Relaxed crystal structures

SrAl2Si2O8 (P-3c1), relaxed in r2SCAN:
{"group": "P-3c1", "cell": {"a": 5.195, "c": 15.22}, "sites": [["Sr", "2b", 0, 0, 0], ["Al", "4d", "1/3", "2/3", 0.1446], ["Si", "4d", "1/3", "2/3", 0.3606], ["O", "4d", "1/3", "2/3", 0.2565], ["O", "12g", 0.0124, 0.41, 0.3993]]}

Sr7Al16GeSi16O64 (P1), relaxed in r2SCAN:
{"group": "P1", "cell": {"a": 10.382, "b": 10.4, "c": 15.132, "alpha": 89.9, "beta": 89.97, "gamma": 60.01}, "sites": [["Ge", "1a", -0.0023, 0.0377, 0.0068], ["Sr", "1a", -0.001, -0.0042, 0.5006], ["Sr", "1a", 0.0005, 0.5173, 0.0005], ["Sr", "1a", 0.0002, 0.5035, 0.5007], ["Sr", "1a", 0.5129, -0.0065, -0.0017], ["Sr", "1a", 0.5038, -0.0021, 0.5002], ["Sr", "1a", 0.4864, 0.5066, -0.0007], ["Sr", "1a", 0.4983, 0.4994, 0.5003], ["Al", "1a", 0.8327, 0.3415, 0.1435], ["Al", "1a", 0.1675, 0.1615, 0.8594], ["Al", "1a", 0.166, 0.1684, 0.3556], ["Al", "1a", 0.8362, 0.3279, 0.6475], ["Al", "1a", 0.8333, 0.8274, 0.143], ["Al", "1a", 0.1649, 0.6728, 0.8562], ["Al", "1a", 0.1686, 0.6622, 0.3545], ["Al", "1a", 0.8317, 0.8355, 0.6447], ["Al", "1a", 0.3469, 0.3224, 0.1428], ["Al", "1a", 0.6592, 0.1699, 0.8576], ["Al", "1a", 0.6734, 0.1653, 0.3541], ["Al", "1a", 0.3281, 0.3347, 0.6449], ["Al", "1a", 0.3187, 0.8418, 0.1418], ["Al", "1a", 0.674, 0.6586, 0.857], ["Al", "1a", 0.6613, 0.6691, 0.3552], ["Al", "1a", 0.3386, 0.831, 0.6452], ["Si", "1a", 0.8339, 0.3366, 0.3608], ["Si", "1a", 0.1666, 0.1631, 0.6417], ["Si", "1a", 0.163, 0.1748, 0.1381], ["Si", "1a", 0.8333, 0.3278, 0.8654], ["Si", "1a", 0.8335, 0.8309, 0.36], ["Si", "1a", 0.1671, 0.6689, 0.6391], ["Si", "1a", 0.1689, 0.6583, 0.1376], ["Si", "1a", 0.831, 0.837, 0.8614], ["Si", "1a", 0.3394, 0.3279, 0.36], ["Si", "1a", 0.6616, 0.1697, 0.6404], ["Si", "1a", 0.6807, 0.1607, 0.1368], ["Si", "1a", 0.3242, 0.3363, 0.8619], ["Si", "1a", 0.3271, 0.8376, 0.3593], ["Si", "1a", 0.672, 0.6605, 0.6399], ["Si", "1a", 0.6532, 0.6718, 0.1381], ["Si", "1a", 0.3399, 0.8303, 0.8624], ["O", "1a", 0.8334, 0.338, 0.2557], ["O", "1a", 0.1641, 0.1622, 0.7469], ["O", "1a", 0.1649, 0.1684, 0.2426], ["O", "1a", 0.8431, 0.32, 0.7608], ["O", "1a", 0.8057, 0.2056, 0.3996], ["O", "1a", 0.1934, 0.295, 0.6027], ["O", "1a", 0.9941, 0.3073, 0.3987], ["O", "1a", 0.0075, 0.1906, 0.6027], ["O", "1a", 0.7025, 0.4954, 0.3996], ["O", "1a", 0.2994, 0.0052, 0.6026], ["O", "1a", 0.1776, 0.019, 0.0967], ["O", "1a", 0.8095, 0.4855, 0.9019], ["O", "1a", 0.005, 0.3093, 0.1004], ["O", "1a", 0.9938, 0.1929, 0.9094], ["O", "1a", 0.3017, 0.1909, 0.1001], ["O", "1a", 0.6998, 0.3032, 0.9022], ["O", "1a", 0.8331, 0.8291, 0.2554], ["O", "1a", 0.1675, 0.6704, 0.7435], ["O", "1a", 0.1684, 0.6584, 0.2424], ["O", "1a", 0.8287, 0.8393, 0.7565], ["O", "1a", 0.7957, 0.7071, 0.3999], ["O", "1a", 0.2044, 0.7933, 0.5995], ["O", "1a", 0.9953, 0.7939, 0.3992], ["O", "1a", 0.0054, 0.7057, 0.5997], ["O", "1a", 0.7095, 0.9934, 0.3983], ["O", "1a", 0.2906, 0.5068, 0.5999], ["O", "1a", 0.2162, 0.494, 0.0979], ["O", "1a", 0.7874, 0.998, 0.9021], ["O", "1a", 0.0067, 0.7703, 0.0968], ["O", "1a", 0.9925, 0.7093, 0.8973], ["O", "1a", 0.2894, 0.7021, 0.1001], ["O", "1a", 0.7101, 0.7937, 0.9003], ["O", "1a", 0.3441, 0.3234, 0.2552], ["O", "1a", 0.6592, 0.1713, 0.745], ["O", "1a", 0.6837, 0.1641, 0.2414], ["O", "1a", 0.3253, 0.3355, 0.7571], ["O", "1a", 0.3052, 0.2009, 0.3989], ["O", "1a", 0.6967, 0.2969, 0.6029], ["O", "1a", 0.4997, 0.2972, 0.3985], ["O", "1a", 0.5014, 0.2025, 0.6003], ["O", "1a", 0.211, 0.4882, 0.3986], ["O", "1a", 0.7884, 0.0096, 0.6004], ["O", "1a", 0.7068, 0.0032, 0.1], ["O", "1a", 0.2919, 0.4964, 0.9003], ["O", "1a", 0.5195, 0.2885, 0.0991], ["O", "1a", 0.4851, 0.21, 0.9011], ["O", "1a", 0.8126, 0.193, 0.0967], ["O", "1a", 0.196, 0.3034, 0.9009], ["O", "1a", 0.3196, 0.8437, 0.2544], ["O", "1a", 0.6744, 0.6573, 0.7446], ["O", "1a", 0.6559, 0.6709, 0.2429], ["O", "1a", 0.3413, 0.831, 0.7575], ["O", "1a", 0.2993, 0.7063, 0.3979], ["O", "1a", 0.703, 0.7893, 0.6004], ["O", "1a", 0.488, 0.8055, 0.3976], ["O", "1a", 0.5109, 0.6945, 0.6009], ["O", "1a", 0.1993, 0.9971, 0.3998], ["O", "1a", 0.801, 0.4995, 0.6023], ["O", "1a", 0.6877, 0.5094, 0.1007], ["O", "1a", 0.308, 0.991, 0.9015], ["O", "1a", 0.4929, 0.8019, 0.0995], ["O", "1a", 0.5005, 0.7006, 0.9009], ["O", "1a", 0.7801, 0.7044, 0.0982], ["O", "1a", 0.2139, 0.797, 0.9014]]}

Sr7ZnAl16Si16O64 (P1), relaxed in r2SCAN:
{"group": "P1", "cell": {"a": 10.38, "b": 10.41, "c": 15.142, "alpha": 89.86, "beta": 89.94, "gamma": 60.03}, "sites": [["Zn", "1a", -0.0051, 0.1045, 0.0204], ["Sr", "1a", -0.0012, -0.0066, 0.5006], ["Sr", "1a", 0.0008, 0.5207, -0.0012], ["Sr", "1a", 0.0003, 0.5063, 0.5008], ["Sr", "1a", 0.5156, -0.0078, -0.0035], ["Sr", "1a", 0.5053, -0.0027, 0.5], ["Sr", "1a", 0.4834, 0.5072, -0.0027], ["Sr", "1a", 0.496, 0.5003, 0.5004], ["Al", "1a", 0.8289, 0.3439, 0.1458], ["Al", "1a", 0.1687, 0.1591, 0.8577], ["Al", "1a", 0.1651, 0.1697, 0.3572], ["Al", "1a", 0.8361, 0.3273, 0.6458], ["Al", "1a", 0.8342, 0.825, 0.1422], ["Al", "1a", 0.1638, 0.6741, 0.856], ["Al", "1a", 0.169, 0.6611, 0.3535], ["Al", "1a", 0.8305, 0.8366, 0.6446], ["Al", "1a", 0.3498, 0.3198, 0.1428], ["Al", "1a", 0.6584, 0.17, 0.8575], ["Al", "1a", 0.675, 0.1649, 0.3536], ["Al", "1a", 0.3263, 0.3349, 0.6446], ["Al", "1a", 0.317, 0.8399, 0.1408], ["Al", "1a", 0.675, 0.6569, 0.856], ["Al", "1a", 0.6596, 0.6697, 0.3549], ["Al", "1a", 0.3394, 0.8307, 0.645], ["Si", "1a", 0.8338, 0.3378, 0.3624], ["Si", "1a", 0.1663, 0.1622, 0.6403], ["Si", "1a", 0.1651, 0.173, 0.14], ["Si", "1a", 0.8329, 0.3275, 0.8634], ["Si", "1a", 0.8336, 0.83, 0.3591], ["Si", "1a", 0.1667, 0.6695, 0.639], ["Si", "1a", 0.1692, 0.6549, 0.1369], ["Si", "1a", 0.8291, 0.8381, 0.8611], ["Si", "1a", 0.3411, 0.3266, 0.3599], ["Si", "1a", 0.6601, 0.1707, 0.6402], ["Si", "1a", 0.6829, 0.158, 0.1363], ["Si", "1a", 0.322, 0.3366, 0.8614], ["Si", "1a", 0.3254, 0.839, 0.3584], ["Si", "1a", 0.6728, 0.6595, 0.6391], ["Si", "1a", 0.6508, 0.6723, 0.1378], ["Si", "1a", 0.3406, 0.8288, 0.8623], ["O", "1a", 0.8345, 0.3402, 0.2573], ["O", "1a", 0.1641, 0.1611, 0.7454], ["O", "1a", 0.1621, 0.1728, 0.244], ["O", "1a", 0.843, 0.3199, 0.759], ["O", "1a", 0.8067, 0.2057, 0.3997], ["O", "1a", 0.1923, 0.2949, 0.6017], ["O", "1a", 0.9937, 0.3092, 0.4003], ["O", "1a", 0.0073, 0.1891, 0.6016], ["O", "1a", 0.701, 0.4964, 0.4001], ["O", "1a", 0.2997, 0.0046, 0.6016], ["O", "1a", 0.1766, 0.0188, 0.098], ["O", "1a", 0.811, 0.4838, 0.9007], ["O", "1a", 0.0041, 0.3012, 0.0982], ["O", "1a", 0.9937, 0.1918, 0.9065], ["O", "1a", 0.3024, 0.1891, 0.1012], ["O", "1a", 0.6994, 0.3039, 0.901], ["O", "1a", 0.8336, 0.8277, 0.2547], ["O", "1a", 0.1673, 0.6708, 0.7433], ["O", "1a", 0.1682, 0.6562, 0.2417], ["O", "1a", 0.8266, 0.8409, 0.7562], ["O", "1a", 0.7941, 0.7077, 0.3993], ["O", "1a", 0.2058, 0.7923, 0.599], ["O", "1a", 0.9957, 0.7914, 0.3987], ["O", "1a", 0.0045, 0.7084, 0.5994], ["O", "1a", 0.711, 0.993, 0.3974], ["O", "1a", 0.2884, 0.507, 0.5995], ["O", "1a", 0.2186, 0.49, 0.0977], ["O", "1a", 0.7816, 0.9984, 0.9027], ["O", "1a", 0.0074, 0.7627, 0.0953], ["O", "1a", 0.9911, 0.7103, 0.896], ["O", "1a", 0.2901, 0.6988, 0.1002], ["O", "1a", 0.7108, 0.7911, 0.9], ["O", "1a", 0.347, 0.3208, 0.2552], ["O", "1a", 0.6579, 0.1726, 0.7447], ["O", "1a", 0.6867, 0.1641, 0.2409], ["O", "1a", 0.323, 0.336, 0.7568], ["O", "1a", 0.3061, 0.2004, 0.3992], ["O", "1a", 0.6955, 0.2974, 0.6021], ["O", "1a", 0.5013, 0.296, 0.3983], ["O", "1a", 0.4999, 0.2033, 0.6002], ["O", "1a", 0.213, 0.4871, 0.3981], ["O", "1a", 0.7862, 0.0106, 0.5999], ["O", "1a", 0.7076, 0.0013, 0.1005], ["O", "1a", 0.2876, 0.4967, 0.9003], ["O", "1a", 0.522, 0.286, 0.0987], ["O", "1a", 0.4832, 0.212, 0.9008], ["O", "1a", 0.8141, 0.1928, 0.0972], ["O", "1a", 0.1949, 0.3017, 0.9003], ["O", "1a", 0.3167, 0.8462, 0.2535], ["O", "1a", 0.6759, 0.6556, 0.7436], ["O", "1a", 0.6536, 0.6711, 0.2426], ["O", "1a", 0.3421, 0.8309, 0.7572], ["O", "1a", 0.2984, 0.707, 0.3967], ["O", "1a", 0.7038, 0.7883, 0.5997], ["O", "1a", 0.4863, 0.8071, 0.3966], ["O", "1a", 0.5113, 0.6941, 0.6003], ["O", "1a", 0.1976, 0.9978, 0.3993], ["O", "1a", 0.8016, 0.4988, 0.601], ["O", "1a", 0.6857, 0.5094, 0.1011], ["O", "1a", 0.3092, 0.9898, 0.9008], ["O", "1a", 0.491, 0.802, 0.0989], ["O", "1a", 0.502, 0.699, 0.9001], ["O", "1a", 0.7785, 0.7035, 0.0979], ["O", "1a", 0.2173, 0.7932, 0.9016]]}

Sr7HoAl16Si16O64 (P-3), relaxed in r2SCAN:
{"group": "P-3", "cell": {"a": 10.369, "c": 15.114}, "sites": [["Sr", "1a", 0, 0, 0], ["Sr", "3e", 0.5, 0, 0], ["Sr", "3f", 0.5, 0, 0.5], ["Ho", "1b", 0, 0, 0.5], ["Al", "2d", "1/3", "2/3", 0.1447], ["Al", "2d", "1/3", "2/3", 0.6411], ["Al", "6g", 0.1643, 0.3317, 0.3579], ["Al", "6g", 0.1656, 0.833, 0.8534], ["Si", "2d", "1/3", "2/3", 0.3619], ["Si", "2d", "1/3", "2/3", 0.8585], ["Si", "6g", 0.1634, 0.3301, 0.6358], ["Si", "6g", 0.1664, 0.8335, 0.1405], ["O", "2d", "1/3", "2/3", 0.2573], ["O", "2d", "1/3", "2/3", 0.7534], ["O", "6g", 0.0039, 0.3006, 0.5976], ["O", "6g", 0.0055, 0.7038, 0.1028], ["O", "6g", 0.0063, 0.2047, 0.1008], ["O", "6g", 0.007, 0.8127, 0.5938], ["O", "6g", 0.1608, 0.8334, 0.7403], ["O", "6g", 0.1636, 0.3313, 0.2456], ["O", "6g", 0.1982, 0.7071, 0.5976], ["O", "6g", 0.1989, 0.4934, 0.101], ["O", "6g", 0.203, 0.5057, 0.4007], ["O", "6g", 0.204, 0.6979, 0.897]]}

Sr7MnAl16Si16O64 (P-3), relaxed in r2SCAN:
{"group": "P-3", "cell": {"a": 10.351, "c": 15.092}, "sites": [["Sr", "1a", 0, 0, 0], ["Sr", "3e", 0.5, 0, 0], ["Sr", "3f", 0.5, 0, 0.5], ["Mn", "1b", 0, 0, 0.5], ["Al", "2d", "1/3", "2/3", 0.1451], ["Al", "2d", "1/3", "2/3", 0.6409], ["Al", "6g", 0.1638, 0.3301, 0.3592], ["Al", "6g", 0.1656, 0.8329, 0.8529], ["Si", "2d", "1/3", "2/3", 0.3623], ["Si", "2d", "1/3", "2/3", 0.8586], ["Si", "6g", 0.1635, 0.3295, 0.6351], ["Si", "6g", 0.1664, 0.3329, 0.1412], ["O", "2d", "1/3", "2/3", 0.2575], ["O", "2d", "1/3", "2/3", 0.7535], ["O", "6g", 0.0046, 0.3043, 0.5987], ["O", "6g", 0.0063, 0.2043, 0.1011], ["O", "6g", 0.0056, 0.7033, 0.1031], ["O", "6g", 0.0072, 0.8123, 0.5937], ["O", "6g", 0.1607, 0.8326, 0.7401], ["O", "6g", 0.1636, 0.3314, 0.2463], ["O", "6g", 0.1974, 0.706, 0.5977], ["O", "6g", 0.1984, 0.4933, 0.1013], ["O", "6g", 0.203, 0.5055, 0.4009], ["O", "6g", 0.2037, 0.6977, 0.8973]]}

Sr7Al16GeSi16O64 (P-3), no spin, relaxed in r2SCAN:
{"group": "P-3", "cell": {"a": 10.373, "c": 15.141}, "sites": [["Sr", "1a", 0, 0, 0], ["Sr", "3e", 0.5, 0, 0], ["Sr", "3f", 0.5, 0, 0.5], ["Ge", "1b", 0, 0, 0.5], ["Al", "2d", "1/3", "2/3", 0.1449], ["Al", "2d", "1/3", "2/3", 0.6426], ["Al", "6g", 0.1655, 0.3317, 0.3577], ["Al", "6g", 0.1661, 0.8331, 0.8541], ["Si", "2d", "1/3", "2/3", 0.3617], ["Si", "2d", "1/3", "2/3", 0.8596], ["Si", "6g", 0.1649, 0.3316, 0.6369], ["Si", "6g", 0.1665, 0.3331, 0.1404], ["O", "2d", "1/3", "2/3", 0.2571], ["O", "2d", "1/3", "2/3", 0.7549], ["O", "6g", 0.0055, 0.3037, 0.5997], ["O", "6g", 0.0063, 0.2047, 0.1008], ["O", "6g", 0.0059, 0.7042, 0.102], ["O", "6g", 0.0068, 0.8065, 0.5966], ["O", "6g", 0.1631, 0.8328, 0.7416], ["O", "6g", 0.1648, 0.3321, 0.2452], ["O", "6g", 0.1981, 0.7054, 0.599], ["O", "6g", 0.1986, 0.4935, 0.1011], ["O", "6g", 0.204, 0.5058, 0.4004], ["O", "6g", 0.2045, 0.6984, 0.8983]]}

Sr7Al16GeSi16O64 (P1), relaxed in PBEsol:
{"group": "P1", "cell": {"a": 10.374, "b": 10.371, "c": 15.148, "alpha": 90.01, "beta": 90.01, "gamma": 59.98}, "sites": [["Ge", "1a", 0.0194, 0.0004, -0.0016], ["Sr", "1a", -0.0014, 0.0003, 0.4998], ["Sr", "1a", -0.0021, 0.5051, 0.0001], ["Sr", "1a", -0.0003, 0.5004, 0.4999], ["Sr", "1a", 0.5078, 0, -0.0002], ["Sr", "1a", 0.5018, -0.0002, 0.4997], ["Sr", "1a", 0.5032, 0.4948, 0.0005], ["Sr", "1a", 0.5012, 0.4983, 0.5], ["Al", "1a", 0.8322, 0.3356, 0.1422], ["Al", "1a", 0.1691, 0.1666, 0.8576], ["Al", "1a", 0.1664, 0.1648, 0.3537], ["Al", "1a", 0.8363, 0.3303, 0.6459], ["Al", "1a", 0.8372, 0.8344, 0.1423], ["Al", "1a", 0.164, 0.6734, 0.8582], ["Al", "1a", 0.1682, 0.6647, 0.3546], ["Al", "1a", 0.8326, 0.8327, 0.6453], ["Al", "1a", 0.3339, 0.33, 0.1424], ["Al", "1a", 0.6665, 0.1653, 0.8574], ["Al", "1a", 0.6677, 0.1672, 0.3545], ["Al", "1a", 0.3327, 0.3353, 0.6446], ["Al", "1a", 0.3314, 0.8336, 0.1415], ["Al", "1a", 0.6677, 0.6617, 0.8576], ["Al", "1a", 0.666, 0.6685, 0.3553], ["Al", "1a", 0.3338, 0.8334, 0.6454], ["Si", "1a", 0.8332, 0.3351, 0.36], ["Si", "1a", 0.1686, 0.1661, 0.6397], ["Si", "1a", 0.1635, 0.1667, 0.1356], ["Si", "1a", 0.8367, 0.3268, 0.8637], ["Si", "1a", 0.8353, 0.833, 0.3602], ["Si", "1a", 0.1662, 0.6692, 0.6402], ["Si", "1a", 0.1691, 0.6649, 0.1367], ["Si", "1a", 0.8325, 0.8327, 0.8629], ["Si", "1a", 0.3336, 0.3311, 0.3601], ["Si", "1a", 0.6664, 0.1664, 0.6397], ["Si", "1a", 0.6696, 0.1663, 0.1369], ["Si", "1a", 0.3306, 0.3384, 0.862], ["Si", "1a", 0.3325, 0.8333, 0.3595], ["Si", "1a", 0.6672, 0.6642, 0.6399], ["Si", "1a", 0.6649, 0.6706, 0.1378], ["Si", "1a", 0.3339, 0.836, 0.8634], ["O", "1a", 0.8323, 0.3361, 0.255], ["O", "1a", 0.168, 0.1667, 0.7449], ["O", "1a", 0.166, 0.1595, 0.2405], ["O", "1a", 0.8426, 0.3241, 0.7587], ["O", "1a", 0.8027, 0.2051, 0.3999], ["O", "1a", 0.1969, 0.2977, 0.6001], ["O", "1a", 0.9947, 0.304, 0.3984], ["O", "1a", 0.0087, 0.1946, 0.6001], ["O", "1a", 0.7033, 0.4955, 0.4001], ["O", "1a", 0.3007, 0.0056, 0.6012], ["O", "1a", 0.188, 0.0062, 0.0934], ["O", "1a", 0.8063, 0.4883, 0.9017], ["O", "1a", 0.0049, 0.3011, 0.0982], ["O", "1a", 0.9983, 0.1933, 0.9047], ["O", "1a", 0.2973, 0.1925, 0.098], ["O", "1a", 0.7027, 0.3022, 0.9007], ["O", "1a", 0.8375, 0.8324, 0.2552], ["O", "1a", 0.166, 0.673, 0.7453], ["O", "1a", 0.1681, 0.6646, 0.2419], ["O", "1a", 0.8308, 0.8337, 0.7578], ["O", "1a", 0.8029, 0.7042, 0.3999], ["O", "1a", 0.1961, 0.7994, 0.5999], ["O", "1a", 0.9961, 0.8013, 0.4002], ["O", "1a", 0.0063, 0.6969, 0.6011], ["O", "1a", 0.7052, 0.9941, 0.3993], ["O", "1a", 0.2969, 0.5085, 0.6009], ["O", "1a", 0.1983, 0.5039, 0.0982], ["O", "1a", 0.7993, 0.9931, 0.9032], ["O", "1a", 0.0101, 0.7969, 0.0965], ["O", "1a", 0.9938, 0.702, 0.9006], ["O", "1a", 0.3018, 0.6924, 0.0985], ["O", "1a", 0.7047, 0.7977, 0.9019], ["O", "1a", 0.333, 0.3297, 0.255], ["O", "1a", 0.6656, 0.1659, 0.7446], ["O", "1a", 0.6698, 0.1688, 0.242], ["O", "1a", 0.331, 0.3376, 0.7571], ["O", "1a", 0.3037, 0.2, 0.3987], ["O", "1a", 0.6988, 0.2957, 0.6011], ["O", "1a", 0.4939, 0.3017, 0.3993], ["O", "1a", 0.5054, 0.1989, 0.5996], ["O", "1a", 0.2034, 0.492, 0.3993], ["O", "1a", 0.7955, 0.0054, 0.5999], ["O", "1a", 0.6972, 0.006, 0.1], ["O", "1a", 0.3016, 0.4992, 0.901], ["O", "1a", 0.5067, 0.2945, 0.0983], ["O", "1a", 0.4911, 0.2077, 0.9014], ["O", "1a", 0.7978, 0.1987, 0.0963], ["O", "1a", 0.1998, 0.3077, 0.9008], ["O", "1a", 0.3301, 0.8357, 0.2542], ["O", "1a", 0.6668, 0.6622, 0.7449], ["O", "1a", 0.6648, 0.6702, 0.2428], ["O", "1a", 0.331, 0.834, 0.7584], ["O", "1a", 0.3057, 0.7004, 0.3984], ["O", "1a", 0.697, 0.7949, 0.6007], ["O", "1a", 0.4924, 0.8052, 0.3989], ["O", "1a", 0.5062, 0.6949, 0.6008], ["O", "1a", 0.2009, 0.9931, 0.3993], ["O", "1a", 0.7985, 0.5036, 0.601], ["O", "1a", 0.6955, 0.5097, 0.0986], ["O", "1a", 0.3094, 0.9949, 0.9013], ["O", "1a", 0.5037, 0.8017, 0.0988], ["O", "1a", 0.4927, 0.7008, 0.9014], ["O", "1a", 0.7959, 0.7002, 0.0988], ["O", "1a", 0.1964, 0.815, 0.9047]]}

LiSr7Al16Si16O64 (P1), relaxed in PBEsol:
{"group": "P1", "cell": {"a": 10.411, "b": 10.401, "c": 15.145, "alpha": 90.08, "beta": 90.11, "gamma": 59.91}, "sites": [["Li", "1a", 0.0769, 0.0035, -0.0165], ["Sr", "1a", -0.0014, 0.0004, 0.4999], ["Sr", "1a", -0.0033, 0.5065, 0.0008], ["Sr", "1a", -0.0008, 0.5002, 0.5], ["Sr", "1a", 0.5091, -0.0008, -0.0007], ["Sr", "1a", 0.5021, -0.0006, 0.4997], ["Sr", "1a", 0.5042, 0.4928, 0.0011], ["Sr", "1a", 0.5015, 0.498, 0.5003], ["Al", "1a", 0.8331, 0.3359, 0.1417], ["Al", "1a", 0.1707, 0.167, 0.8568], ["Al", "1a", 0.166, 0.1648, 0.3542], ["Al", "1a", 0.837, 0.3295, 0.6453], ["Al", "1a", 0.8357, 0.8351, 0.1423], ["Al", "1a", 0.1624, 0.6781, 0.8593], ["Al", "1a", 0.1688, 0.6634, 0.3557], ["Al", "1a", 0.8331, 0.8317, 0.6448], ["Al", "1a", 0.3331, 0.3282, 0.1435], ["Al", "1a", 0.6651, 0.1665, 0.8583], ["Al", "1a", 0.6672, 0.1673, 0.356], ["Al", "1a", 0.3328, 0.3358, 0.6446], ["Al", "1a", 0.328, 0.8344, 0.1404], ["Al", "1a", 0.6689, 0.6574, 0.8567], ["Al", "1a", 0.6651, 0.6689, 0.3553], ["Al", "1a", 0.3349, 0.8336, 0.6437], ["Si", "1a", 0.833, 0.3356, 0.3602], ["Si", "1a", 0.1696, 0.1664, 0.6385], ["Si", "1a", 0.1652, 0.1639, 0.1355], ["Si", "1a", 0.8413, 0.3232, 0.8639], ["Si", "1a", 0.8348, 0.8329, 0.3608], ["Si", "1a", 0.1668, 0.6697, 0.6404], ["Si", "1a", 0.1687, 0.6617, 0.1372], ["Si", "1a", 0.8293, 0.8318, 0.8631], ["Si", "1a", 0.3333, 0.3304, 0.3617], ["Si", "1a", 0.6663, 0.1663, 0.6399], ["Si", "1a", 0.667, 0.1689, 0.1376], ["Si", "1a", 0.3289, 0.3418, 0.8625], ["Si", "1a", 0.3317, 0.8333, 0.3594], ["Si", "1a", 0.6679, 0.6631, 0.6386], ["Si", "1a", 0.6629, 0.6717, 0.1375], ["Si", "1a", 0.336, 0.8341, 0.8619], ["O", "1a", 0.8323, 0.3374, 0.2553], ["O", "1a", 0.171, 0.1667, 0.7436], ["O", "1a", 0.1667, 0.1604, 0.2413], ["O", "1a", 0.8425, 0.3235, 0.758], ["O", "1a", 0.802, 0.2061, 0.3999], ["O", "1a", 0.1979, 0.2978, 0.5993], ["O", "1a", 0.9943, 0.3035, 0.399], ["O", "1a", 0.0096, 0.1951, 0.5994], ["O", "1a", 0.7033, 0.4959, 0.4003], ["O", "1a", 0.3003, 0.006, 0.5993], ["O", "1a", 0.1924, 0.0061, 0.0938], ["O", "1a", 0.8084, 0.486, 0.9008], ["O", "1a", 0.0065, 0.3017, 0.1], ["O", "1a", 1.0023, 0.1939, 0.9023], ["O", "1a", 0.2988, 0.1908, 0.0991], ["O", "1a", 0.7049, 0.3015, 0.8996], ["O", "1a", 0.8347, 0.8335, 0.2559], ["O", "1a", 0.1649, 0.6748, 0.7455], ["O", "1a", 0.1705, 0.6599, 0.2432], ["O", "1a", 0.8294, 0.8312, 0.7573], ["O", "1a", 0.8016, 0.705, 0.4002], ["O", "1a", 0.1969, 0.7991, 0.5996], ["O", "1a", 0.9961, 0.8001, 0.4002], ["O", "1a", 0.0072, 0.6975, 0.6009], ["O", "1a", 0.7066, 0.9939, 0.4008], ["O", "1a", 0.2973, 0.509, 0.6014], ["O", "1a", 0.1988, 0.5005, 0.0993], ["O", "1a", 0.787, 0.9928, 0.9023], ["O", "1a", 0.0091, 0.7877, 0.0994], ["O", "1a", 0.9923, 0.7029, 0.8992], ["O", "1a", 0.3016, 0.6893, 0.1004], ["O", "1a", 0.7052, 0.7924, 0.9015], ["O", "1a", 0.333, 0.3293, 0.2567], ["O", "1a", 0.6644, 0.167, 0.7448], ["O", "1a", 0.6664, 0.169, 0.2435], ["O", "1a", 0.3307, 0.3395, 0.7571], ["O", "1a", 0.3027, 0.2001, 0.3999], ["O", "1a", 0.7001, 0.294, 0.6006], ["O", "1a", 0.4936, 0.3003, 0.4011], ["O", "1a", 0.5054, 0.1993, 0.5998], ["O", "1a", 0.2042, 0.4913, 0.4011], ["O", "1a", 0.7951, 0.005, 0.6006], ["O", "1a", 0.6949, 0.0079, 0.1021], ["O", "1a", 0.2988, 0.5023, 0.9011], ["O", "1a", 0.5036, 0.2952, 0.0997], ["O", "1a", 0.4889, 0.213, 0.9021], ["O", "1a", 0.7885, 0.2075, 0.0989], ["O", "1a", 0.1999, 0.3089, 0.9], ["O", "1a", 0.3292, 0.8345, 0.2542], ["O", "1a", 0.6686, 0.6597, 0.7436], ["O", "1a", 0.6639, 0.6707, 0.2429], ["O", "1a", 0.3365, 0.8334, 0.7564], ["O", "1a", 0.3052, 0.7008, 0.399], ["O", "1a", 0.6989, 0.7928, 0.5996], ["O", "1a", 0.4915, 0.8054, 0.3987], ["O", "1a", 0.507, 0.6956, 0.599], ["O", "1a", 0.2005, 0.9928, 0.3993], ["O", "1a", 0.7982, 0.5024, 0.5996], ["O", "1a", 0.6966, 0.5104, 0.0986], ["O", "1a", 0.3116, 0.9938, 0.8994], ["O", "1a", 0.5016, 0.8006, 0.0988], ["O", "1a", 0.4944, 0.698, 0.8998], ["O", "1a", 0.7914, 0.7035, 0.0988], ["O", "1a", 0.2004, 0.8144, 0.902]]}
